Relaxed structures from a DFT study of a free-standing (101) film of 6 cation layers cut from tetragonal (P42/nmc) HfO2; indexed on a 3.6 × 3.6 × 5.2 Å cell, bare, doped with 2 Y for Hf and 1 O vacancy per 45 Å² cell

They can include metastable forms, forms that only their symmetry keeps from distorting, and reference structures, such as a clean host or a free molecule. Many lattices were held, and may come from another functional. Learned potentials proposed many of the starting structures, and made any amorphous part.

A film (22 Hf, 47 O and 2 Y atoms), relaxed in r2SCAN+rVV10:
71
Lattice="7.1306 0 0 3.5653 6.2695 0 0 0 30.7" pbc="T T F"
O 7.67 5.952 6.988
O 7.146 0.286 7.081
O 5.147 3.466 7.204
O 8.922 3.443 7.614
Hf 5.237 1.092 7.864
Hf 6.909 4.354 7.945
Hf 3.562 4.601 7.993
Hf 1.468 1.425 8.196
O 5.356 5.678 8.654
O 3.51 1.622 8.783
O 6.828 2.3 8.754
O 9.379 5.868 9.138
O 4.027 3.967 9.884
O 7.154 4.534 9.963
O 1.481 1.421 10.265
Hf 5.238 5.498 10.814
O 5.315 1.552 10.923
Hf 3.345 2.303 10.893
Hf 7.015 2.649 10.998
Hf 8.695 5.713 11.095
O 3.267 0.274 11.645
O 8.912 3.687 11.57
O 3.54 5.873 11.77
O 5.807 3.958 12.059
O 7.608 1.981 12.855
O 3.585 2.541 12.929
O 8.636 5.719 13.239
Hf 8.826 3.524 13.754
Hf 6.914 0.333 13.879
O 5.338 5.855 13.888
Hf 3.484 0.662 13.969
Hf 5.138 3.739 14.048
O 5.362 1.725 14.544
O 3.291 4.562 14.599
O 7.117 3.91 14.709
O 2.257 1.985 15.021
O 4.069 0.018 15.828
O 7.152 0.564 15.9
O 5.086 3.745 16.197
Hf 5.275 1.549 16.748
O 8.908 3.894 16.815
Hf 6.929 4.627 16.809
Hf 3.489 4.952 16.934
Hf 1.606 1.789 16.999
O 5.387 6.026 17.459
O 6.882 2.598 17.557
O 3.563 1.95 17.685
O 5.866 0.012 18.012
O 4.037 4.337 18.806
O 7.178 4.868 18.843
O 1.547 1.794 19.166
Hf 5.303 5.889 19.606
O 5.367 1.907 19.75
Hf 7.063 3.024 19.85
Hf 3.409 2.63 19.861
Hf 8.807 6.052 20.025
O 8.973 3.983 20.443
O 3.347 0.548 20.535
O 0.147 0.151 20.707
O 5.723 4.386 20.902
O 7.158 2.589 21.826
O 3.683 2.741 21.908
O 8.869 5.983 22.092
Y 8.936 3.794 22.736
Hf 7.064 0.706 22.777
Hf 5.441 3.7 22.811
Y 3.621 0.707 23.028
O 3.936 5.006 23.362
O 1.651 1.506 23.509
O 6.965 4.763 23.554
O 5.531 1.797 23.712

A film (22 Hf, 47 O and 2 Y atoms), relaxed in r2SCAN+rVV10:
71
Lattice="7.1306 0 0 3.5653 6.2695 0 0 0 30.4" pbc="T T F"
O 3.581 0.298 6.993
O 7.168 0.297 6.992
O 5.371 3.715 7.18
O 8.936 3.731 7.17
Hf 3.586 4.669 7.809
Hf 7.157 4.67 7.809
Hf 1.803 1.434 7.904
Hf 5.368 1.465 7.913
O 3.58 2.349 8.488
O 7.158 2.349 8.487
O 5.373 5.833 8.719
O 8.938 5.842 8.706
O 3.587 4.472 9.875
O 7.158 4.471 9.875
O 1.804 1.672 10.121
O 5.369 1.69 10.105
Hf 3.582 2.584 10.709
Hf 7.156 2.583 10.708
Hf 5.37 5.688 10.773
Hf 8.935 5.674 10.752
O 3.599 0.289 11.349
O 7.14 0.29 11.349
O 5.371 3.79 11.59
O 8.936 3.794 11.592
O 3.575 2.398 12.789
O 7.166 2.398 12.79
O 5.369 5.929 13.055
O 8.935 5.883 13.084
Hf 3.598 0.52 13.649
Hf 7.142 0.521 13.649
Hf 5.369 3.624 13.657
Hf 8.934 3.664 13.682
O 3.617 4.5 14.271
O 7.122 4.501 14.27
O 1.805 1.75 14.512
O 5.369 1.762 14.503
O 3.666 0.342 15.724
O 7.073 0.342 15.723
O 8.934 3.965 15.938
O 5.37 3.803 16.015
Hf 1.804 1.553 16.525
Hf 5.369 1.597 16.601
Hf 3.61 4.718 16.599
Hf 7.129 4.718 16.599
O 3.512 2.495 17.118
O 7.226 2.494 17.12
O 5.369 5.941 17.31
O 8.936 5.97 17.565
O 1.806 1.649 18.82
O 5.368 2.125 18.765
O 3.783 4.551 18.76
O 6.957 4.553 18.758
Hf 3.53 2.588 19.445
Hf 7.209 2.587 19.442
Hf 5.37 5.9 19.456
Hf 8.934 5.666 19.604
O 3.656 0.509 20.016
O 7.084 0.509 20.011
O 8.932 3.71 20.256
O 3.951 2.789 21.377
O 6.775 2.781 21.37
O 5.369 5.48 21.463
O 8.938 5.778 21.669
Y 3.622 0.603 22.444
Y 7.118 0.608 22.443
Hf 8.945 3.799 22.448
Hf 5.372 3.638 22.667
O 1.806 1.819 22.933
O 3.528 4.541 23.308
O 7.219 4.536 23.3
O 5.369 1.741 23.408

A film (22 Hf, 47 O and 2 Y atoms), relaxed in r2SCAN+rVV10:
71
Lattice="7.1306 0 0 3.5653 6.2695 0 0 0 31.5" pbc="T T F"
O 4.821 4.919 7.006
O 8.807 4.178 7.413
O 3.096 1.118 7.451
O 6.919 0.902 7.81
Hf 6.562 5.277 7.908
Hf 1.385 2.323 8.131
O 6.533 3.262 8.287
Hf 3.324 5.159 8.295
Hf 5.045 1.775 8.377
O 3.588 3.118 8.98
O 8.328 6.135 9.024
O 5.273 5.751 9.356
O 8.444 2.48 10.097
O 5.428 1.9 10.448
O 3.091 5.079 10.528
Hf 3.279 2.964 11.029
O 7.127 4.821 11.163
Hf 8.621 6.22 11.183
O 3.149 0.992 11.405
Hf 5.229 5.798 11.361
Hf 6.99 2.866 11.554
O 7.3 0.79 12.058
O 4.909 3.833 12.058
O 8.959 3.364 12.434
O 5.048 0.147 13.208
O 6.746 2.737 13.628
O 5.562 5.87 13.599
Hf 7.008 0.619 14.117
O 3.725 2.503 14.249
Hf 5.204 3.947 14.333
Hf 8.953 3.484 14.448
O 3.304 4.928 14.517
Hf 3.605 0.534 14.627
O 1.466 1.558 15.165
O 7.426 4.702 15.155
O 5.566 1.033 15.536
O 5.206 4.083 16.33
O 3.328 0.395 16.702
O 2.134 3.576 16.698
O 0.322 0.194 17.32
Hf 7.152 4.573 17.252
Hf 1.814 1.636 17.38
Hf 5.552 1.159 17.54
O 7.038 2.61 17.724
Hf 3.748 4.506 17.748
O 4.004 2.387 18.181
O 8.748 5.523 18.284
O 5.699 4.989 18.662
O 1.861 1.653 19.397
O 5.765 1.267 19.797
O 3.454 4.319 19.79
Hf 3.771 2.223 20.28
O 7.558 4.161 20.392
Hf 9.09 5.565 20.571
Hf 7.481 2.179 20.68
Hf 5.628 5.142 20.711
O 3.652 0.299 21.026
O 0.426 0.101 21.214
O 5.247 3.189 21.431
O 2.395 2.654 21.693
O 9.083 5.274 22.603
O 7.295 2.284 22.68
O 5.689 5.25 22.815
Y 0.254 0.118 23.479
Hf 1.945 3.209 23.579
Hf 5.69 3.279 23.582
Y 3.807 0.013 23.742
O 5.467 1.358 24.234
O 3.784 3.916 24.151
O 2.084 1.334 24.303
O 7.385 4.107 24.494

A film (22 Hf, 47 O and 2 Y atoms), relaxed in r2SCAN+rVV10:
71
Lattice="7.1306 0 0 3.5653 6.2695 0 0 0 30.4" pbc="T T F"
O 3.515 0.28 7.008
O 7.077 0.284 6.99
O 5.313 3.701 7.182
O 8.861 3.709 7.177
Hf 7.087 4.65 7.81
Hf 3.52 4.655 7.82
Hf 1.746 1.428 7.912
Hf 5.311 1.435 7.915
O 3.519 2.348 8.472
O 7.095 2.32 8.512
O 5.283 5.821 8.717
O 8.881 5.818 8.719
O 3.527 4.451 9.896
O 7.075 4.459 9.869
O 1.758 1.655 10.12
O 5.29 1.67 10.108
Hf 3.522 2.566 10.709
Hf 7.093 2.562 10.714
Hf 5.308 5.663 10.772
Hf 8.87 5.659 10.766
O 7.079 0.3 11.315
O 3.532 0.252 11.384
O 5.329 3.764 11.601
O 8.839 3.774 11.591
O 3.497 2.388 12.772
O 7.108 2.377 12.825
O 5.277 5.896 13.056
O 8.901 5.866 13.086
Hf 7.087 0.506 13.644
Hf 3.529 0.498 13.662
Hf 5.308 3.613 13.667
Hf 8.87 3.621 13.683
O 7.068 4.523 14.22
O 3.543 4.435 14.338
O 1.802 1.721 14.536
O 5.242 1.743 14.509
O 7.057 0.362 15.664
O 3.57 0.315 15.77
O 5.367 3.792 16.032
O 8.811 3.851 15.958
Hf 1.739 1.564 16.57
Hf 5.3 1.584 16.594
Hf 3.526 4.707 16.58
Hf 7.084 4.72 16.605
O 3.488 2.504 17.128
O 7.119 2.377 17.298
O 5.206 5.948 17.38
O 9.019 5.934 17.412
O 7.177 4.688 18.674
O 3.447 4.511 18.76
O 5.127 1.631 18.905
O 1.909 1.704 19.165
Hf 8.874 5.751 19.441
Y 7.078 2.617 19.632
Y 5.343 5.795 19.593
Hf 3.568 2.687 19.681
O 5.294 3.754 20.463
O 6.851 0.34 20.574
O 3.813 0.22 20.67
O 8.881 3.989 20.686
O 3.611 2.538 21.855
O 6.96 2.56 22.023
O 5.288 5.772 21.994
Hf 5.289 3.812 22.416
Hf 3.472 0.526 22.621
Hf 7.138 0.558 22.598
Hf 8.849 3.549 22.635
O 3.34 4.726 23.204
O 7.258 4.758 23.225
O 5.301 0.899 23.348
O 1.754 1.585 23.41

A film (22 Hf, 47 O and 2 Y atoms), relaxed in r2SCAN+rVV10:
71
Lattice="7.1306 0 0 3.5653 6.2695 0 0 0 30.7" pbc="T T F"
O 4.061 5.969 6.987
O 3.54 0.3 7.082
O 8.671 3.486 7.202
O 5.315 3.46 7.616
Hf 1.63 1.107 7.865
Hf 3.302 4.371 7.944
Hf 7.087 4.617 7.994
Hf 4.993 1.44 8.196
O 8.88 5.695 8.657
O 7.034 1.642 8.782
O 3.222 2.316 8.752
O 5.769 5.883 9.137
O 7.554 3.984 9.886
O 3.544 4.548 9.963
O 5.005 1.436 10.266
Hf 8.763 5.512 10.818
O 1.709 1.569 10.922
Hf 6.869 2.322 10.894
Hf 3.41 2.664 10.998
Hf 5.086 5.726 11.095
O 6.794 0.293 11.638
O 5.305 3.703 11.568
O 7.059 5.889 11.769
O 9.339 3.972 12.066
O 4.005 1.996 12.856
O 7.112 2.568 12.93
O 5.025 5.732 13.242
Hf 5.217 3.537 13.761
O 8.856 5.867 13.844
Hf 3.312 0.34 13.87
Hf 6.991 0.683 13.955
Hf 8.675 3.771 14.059
O 1.765 1.739 14.532
O 6.814 4.574 14.613
O 3.52 3.914 14.742
O 5.78 2.005 15.029
O 0.379 0.041 15.804
O 3.614 0.559 15.893
O 8.635 3.807 16.22
Hf 1.658 1.583 16.679
O 5.32 3.872 16.861
Hf 3.369 4.622 16.866
Hf 7.012 4.995 16.948
Hf 5.163 1.767 17.033
O 3.288 2.551 17.553
O 8.97 5.998 17.564
O 7.13 2.049 17.684
O 2.065 0 17.819
O 7.3 4.635 18.955
O 3.495 4.683 18.994
O 5.049 1.67 19.223
Hf 8.905 5.819 19.728
O 1.925 1.765 19.914
Y 7.068 2.618 19.95
Hf 3.532 2.863 20.016
Y 5.419 5.871 19.954
O 5.309 3.818 20.768
O 6.858 0.381 20.887
O 3.895 0.133 21.034
O 9.036 4.123 21.007
O 3.685 2.569 22.175
O 7.012 2.623 22.304
O 5.33 5.814 22.33
Hf 5.334 3.853 22.739
Hf 3.529 0.563 22.944
Hf 7.184 0.616 22.904
Hf 8.909 3.604 22.943
O 3.393 4.767 23.528
O 7.315 4.793 23.557
O 5.359 0.962 23.672
O 1.796 1.642 23.713

A film (22 Hf, 47 O and 2 Y atoms), relaxed in r2SCAN+rVV10:
71
Lattice="7.1306 0 0 3.5653 6.2695 0 0 0 30.5" pbc="T T F"
O 3.577 0.307 6.99
O 7.115 0.307 6.986
O 5.348 3.713 7.174
O 8.911 3.738 7.153
Hf 3.561 4.673 7.804
Hf 7.133 4.672 7.803
Hf 1.781 1.446 7.893
Hf 5.346 1.457 7.906
O 3.547 2.364 8.478
O 7.147 2.36 8.482
O 5.343 5.841 8.687
O 8.914 5.829 8.713
O 3.587 4.48 9.876
O 7.106 4.482 9.872
O 1.783 1.651 10.114
O 5.345 1.695 10.075
Hf 3.558 2.58 10.695
Hf 7.135 2.58 10.696
Hf 5.347 5.686 10.752
Hf 8.912 5.666 10.758
O 3.59 0.304 11.348
O 7.104 0.308 11.344
O 5.35 3.759 11.565
O 8.908 3.781 11.564
O 3.542 2.417 12.788
O 7.15 2.414 12.792
O 5.345 5.881 12.973
O 8.914 5.84 13.103
Hf 3.553 0.507 13.636
Hf 7.141 0.507 13.638
Hf 5.347 3.62 13.598
Hf 8.913 3.624 13.696
O 3.632 4.531 14.291
O 7.063 4.532 14.288
O 1.783 1.63 14.414
O 5.341 1.735 14.458
O 3.592 0.52 15.764
O 7.099 0.525 15.764
O 8.913 3.603 15.88
O 5.349 3.512 16.31
Hf 5.34 1.498 16.54
Hf 1.781 1.56 16.496
Y 3.544 4.679 16.702
Y 7.152 4.676 16.704
O 8.913 5.899 17.451
O 3.302 2.299 17.699
O 7.403 2.303 17.705
O 5.347 6.033 17.67
O 5.349 1.596 19.058
O 3.432 4.632 19.071
O 7.263 4.634 19.074
Hf 8.914 5.871 19.494
Hf 3.653 2.63 19.712
Hf 7.044 2.63 19.713
Hf 5.348 5.634 19.659
O 3.327 0.597 20.265
O 7.366 0.595 20.267
O 5.347 3.706 20.377
O 1.783 3.06 20.503
O 8.912 5.663 21.524
O 3.857 2.439 21.901
O 6.841 2.439 21.902
O 5.349 5.648 21.893
Hf 3.661 0.428 22.484
Hf 7.033 0.427 22.483
Hf 8.912 3.449 22.537
Hf 5.348 3.76 22.543
O 1.784 1.517 23.212
O 3.454 4.563 23.239
O 7.242 4.563 23.241
O 5.348 0.936 23.514

A film (22 Hf, 47 O and 2 Y atoms), relaxed in r2SCAN+rVV10:
71
Lattice="7.1306 0 0 3.5653 6.2695 0 0 0 30.9" pbc="T T F"
O 6.812 1.356 7.005
O 8.824 3.789 7.117
O 3.382 0.446 7.254
O 5.291 3.737 7.622
Hf 1.462 1.628 7.89
Hf 5.057 1.518 7.979
Hf 7.157 4.726 8.026
Hf 3.404 4.473 8.223
O 8.976 5.776 8.685
O 3.256 2.508 8.784
O 4.614 6.142 8.808
O 7.545 2.912 9.12
O 6.873 5.428 9.934
O 5.289 1.624 9.994
O 3.416 4.493 10.31
O 1.901 1.475 10.898
Hf 8.768 5.737 10.866
Hf 3.64 2.485 11.022
Hf 5.107 5.667 10.953
Hf 7.125 2.43 11.058
O 5.474 3.615 11.53
O 6.904 0.403 11.594
O 8.318 3.992 11.709
O 4.185 0.771 12.139
O 3.348 3.145 13.003
O 5.467 5.761 13.041
O 7.18 2.45 13.22
O 9.054 5.474 13.711
Y 5.332 3.506 13.837
Y 7.198 0.45 13.931
Hf 8.758 3.514 13.955
Hf 3.685 0.218 14.092
O 6.996 4.533 14.745
O 5.195 1.496 14.853
O 2.117 1.58 14.861
O 4.092 5.981 15.913
O 9.055 4.007 16.099
O 3.687 0.126 16.363
O 5.162 3.594 16.353
Hf 7.038 4.358 16.835
Hf 1.78 1.115 16.87
Hf 5.192 1.525 16.937
O 7.189 2.204 16.883
Hf 3.524 4.545 17.196
O 3.351 2.346 17.632
O 5.474 5.563 17.984
O 9.417 6.093 18.01
O 7.697 4.098 18.805
O 5.4 2.222 19.083
O 1.547 1.546 19.236
O 3.637 4.399 19.349
Hf 3.421 2.358 19.781
Hf 8.863 5.436 19.888
O 3.603 0.26 19.986
Hf 5.194 5.793 19.998
Hf 7.085 2.582 20.077
O 6.885 0.405 20.618
O 8.999 3.547 20.924
O 5.893 4.124 20.997
O 4.107 2.221 21.737
O 1.788 0.199 22.105
O 8.682 5.783 22.136
O 7.205 2.406 22.238
Hf 6.88 0.393 22.694
Hf 5.414 3.49 22.889
Hf 8.76 3.732 22.939
Hf 3.524 0.727 23.014
O 3.644 4.644 23.27
O 6.995 4.623 23.679
O 5.427 1.533 23.803
O 2.397 2.137 23.895

A film (22 Hf, 47 O and 2 Y atoms), relaxed in r2SCAN+rVV10:
71
Lattice="7.1306 0 0 3.5653 6.2695 0 0 0 30.9" pbc="T T F"
O 6.886 1.325 7.009
O 8.887 3.715 7.103
O 3.44 0.381 7.243
O 5.354 3.686 7.58
Hf 1.523 1.587 7.923
Hf 5.118 1.46 7.954
Hf 7.214 4.661 7.995
Hf 3.475 4.399 8.193
O 9.048 5.726 8.632
O 3.34 2.444 8.751
O 4.662 6.075 8.805
O 7.611 2.889 9.133
O 6.933 5.337 9.916
O 5.365 1.592 9.982
O 3.482 4.404 10.285
O 1.954 1.447 10.808
Hf 8.868 5.644 10.783
Hf 5.141 5.655 10.917
Hf 3.731 2.364 11.033
Hf 7.171 2.422 11.094
O 6.94 0.401 11.586
O 5.476 3.631 11.567
O 8.477 3.937 11.761
O 4.299 0.513 12.084
O 5.415 5.961 13.012
O 3.413 2.528 13.092
O 7.138 2.435 13.192
O 3.108 4.934 13.645
Y 5.265 3.735 13.834
Hf 8.829 3.56 13.916
Hf 7.223 0.535 13.977
Hf 3.49 0.579 14.02
O 7.225 4.782 14.411
O 5.385 1.261 14.733
O 1.806 1.626 14.795
O 4.043 6.107 15.857
O 9.151 3.935 15.986
O 5.068 3.603 16.127
O 3.521 0.428 16.169
Y 7.127 4.532 16.782
Hf 1.71 1.251 16.934
Hf 5.155 1.593 16.906
O 7.1 2.225 16.936
Hf 3.537 4.596 17.128
O 3.335 2.431 17.662
O 5.338 5.687 17.943
O 9.177 6.02 17.864
O 7.575 4.145 18.915
O 5.356 2.195 19.067
O 1.51 1.62 19.24
O 3.574 4.465 19.29
Hf 3.385 2.417 19.794
Hf 8.8 5.462 19.864
O 3.542 0.309 19.972
Hf 5.151 5.834 19.989
Hf 7.017 2.621 20.088
O 6.844 0.427 20.594
O 8.992 3.59 20.943
O 5.771 4.141 21.002
O 4.072 2.234 21.745
O 1.736 0.246 22.092
O 8.625 5.821 22.116
O 7.15 2.449 22.24
Hf 6.825 0.426 22.677
Hf 5.348 3.511 22.901
Hf 8.712 3.772 22.943
Hf 3.468 0.743 23.02
O 3.589 4.687 23.278
O 6.936 4.674 23.668
O 5.382 1.552 23.809
O 2.354 2.174 23.891
